Crystal record: Fe3Al5 (P4/mmm)

The starting structure is a guess, made by putting other elements into another crystal's structure, and relaxing or resizing it with learned potentials.

How was it computed?
Structure relaxed by r2SCAN in our DFT code. Also run on that structure: the hybrid HSE06 (our DFT code). Relaxed separately: PBEsol (our DFT code) and the machine-learned potential PET-OMat-S.

Computing times, on virtual CPUs of a shared AMD EPYC server
Method | k-points | One run
r2SCAN (our DFT code) | 12×12×3 | 32 s on 1 CPU
r2SCAN (VASP) | 12×12×3 | not given
PBEsol (our DFT code) | 12×12×3 | 20 s on 1 CPU
r2SCAN+SOC (VASP) | 12×12×3 | not given
r2SCAN-L (VASP) | 12×12×3 | not given
r2SCAN+rVV10 (our DFT code) | 12×12×3 | 26 s on 1 CPU
SCAN+rVV10 (VASP) | 12×12×3 | not given
HSE06 (our DFT code) | 11×11×3 | 39 s on 4 CPUs
PET-OMat-S | n/a | under 1 s on 1 CPU
PBEsol+DMFT (w2dynamics) | 12×12×4 | not given
One run is the wall time to compute the 8-atom cell from scratch, at fixed geometry with those k-points, plus any analysis of its bands, orbitals and charges, which differs between methods. DMFT's k-points and times are for primitive cells, which can have fewer atoms, and one run covers its bands and all the iterations of its loop.

The properties listed below are for a state with no moment on Fe. HSE06 tends to make a metal's bands too wide and its moments too large, so a GGA is often nearer to measurement. The density of states is a broadened average over interpolated bands, and can be 20% or more from the value at the Fermi level itself.

Where are the atoms?
The crystal is tetragonal (P4/mmm). Its primitive cell in extended XYZ format, in Å:
8
Lattice="2.9341 0 0 0 2.9341 0 0 0 11.3622" pbc="T T T"
Al 0 0 5.681
Al 0 0 3.024
Al 0 0 8.338
Al 1.467 1.467 1.305
Al 1.467 1.467 10.058
Fe 0 0 0
Fe 1.467 1.467 4.246
Fe 1.467 1.467 7.116

What is known of its stability?
At 0 K, PBEsol finds no imaginary vibration at the zone centre.

What does the calculation predict?
Property | Method and value
Formation energy (eV/atom) | r2SCAN gives −0.212, PBEsol gives −0.371, PET-OMat-S gives −0.359
Volume per atom (Å³) | r2SCAN gives 12.23, PBEsol gives 12.23, PET-OMat-S gives 12.53
Bulk modulus (GPa) | PBEsol gives 162, PET-OMat-S gives 149
Density of states at E_F (states/eV per atom) | r2SCAN gives 0.54, HSE06 gives 0.20, PBEsol gives 0.65
Shear modulus (GPa) | PBEsol gives 108, PET-OMat-S gives 104
Debye temperature from elasticity (K) | PBEsol gives 657, PET-OMat-S gives 647

It has no band gap in r2SCAN, and the states at the Fermi level are mainly Fe d. It has none in HSE06 either. The force field MEAM disagrees on the volume per atom, giving 13.45 Å³. Dynamical mean-field theory (PBEsol+DMFT in w2dynamics; U = 6.6 eV and J = 0.82 eV on Fe d) describes the paramagnet at 600 K. Such results depend on U and J. The paramagnet is a Fermi liquid. It has a mass enhancement of 1.4 and no large unscreened d moment.